Relaxed crystal structures

InAlP2 (I-42d), relaxed in HSE06:
{"group": "I-42d", "cell": {"a": 5.685, "c": 11.323}, "sites": [["In", "4a", 0, 0, 0], ["Al", "4b", 0, 0, 0.5], ["P", "8d", 0.2767, 0.25, 0.125]]}

InAlP2 (Pmc21), relaxed in HSE06:
{"group": "Pmc2_1", "cell": {"a": 4.008, "b": 6.942, "c": 6.59}, "sites": [["In", "2a", 0, 0.3286, 0], ["Al", "2b", 0.5, 0.8372, -0.0028], ["P", "2a", 0, 0.3195, 0.3877], ["P", "2b", 0.5, 0.849, 0.358]]}

InGaP2 (Pmc21), relaxed in HSE06:
{"group": "Pmc2_1", "cell": {"a": 4, "b": 6.954, "c": 6.592}, "sites": [["In", "2a", 0, 0.3293, 0], ["Ga", "2b", 0.5, 0.8382, -0.0019], ["P", "2a", 0, 0.3201, 0.387], ["P", "2b", 0.5, 0.8484, 0.3591]]}

InAlP2 (Pmn21), relaxed in HSE06:
{"group": "Pmn2_1", "cell": {"a": 4.013, "b": 8.041, "c": 5.678}, "sites": [["In", "2a", 0, 0.1345, 0], ["Al", "2a", 0, 0.6175, -0.002], ["P", "2a", 0, 0.863, 0.7703], ["P", "2a", 0, 0.3897, 0.7307]]}

In3Al2P5 (Imm2), relaxed in HSE06:
{"group": "Imm2", "cell": {"a": 4.045, "b": 20.23, "c": 5.73}, "sites": [["In", "2a", 0, 0, 0], ["In", "4d", 0, 0.199, 0.0008], ["Al", "4d", 0, 0.4023, 0.0007], ["P", "2b", 0, 0.5, 0.7697], ["P", "4d", 0, 0.0997, 0.7266], ["P", "4d", 0, 0.3061, 0.7662]]}

In2AlP3 (Cc), relaxed in HSE06:
{"group": "Cc", "cell": {"a": 7.038, "b": 12.21, "c": 7.034, "beta": 109.32}, "sites": [["Al", "4a", 0, 0.0803, 0], ["In", "4a", -0.0001, 0.416, -0.0012], ["In", "4a", -0.0007, 0.754, -0.001], ["P", "4a", 0.3571, 0.0846, 0.1158], ["P", "4a", 0.3854, 0.4261, 0.1392], ["P", "4a", 0.3808, 0.7396, 0.1167]]}

In2AlP3 (Cmc21), relaxed in HSE06:
{"group": "Cmc2_1", "cell": {"a": 12.176, "b": 7.031, "c": 6.662}, "sites": [["Al", "4a", 0, 0.3386, 0], ["In", "8b", 0.3362, 0.3303, 0.0016], ["P", "4a", 0, 0.352, 0.3584], ["P", "8b", 0.3422, 0.3244, 0.3848]]}
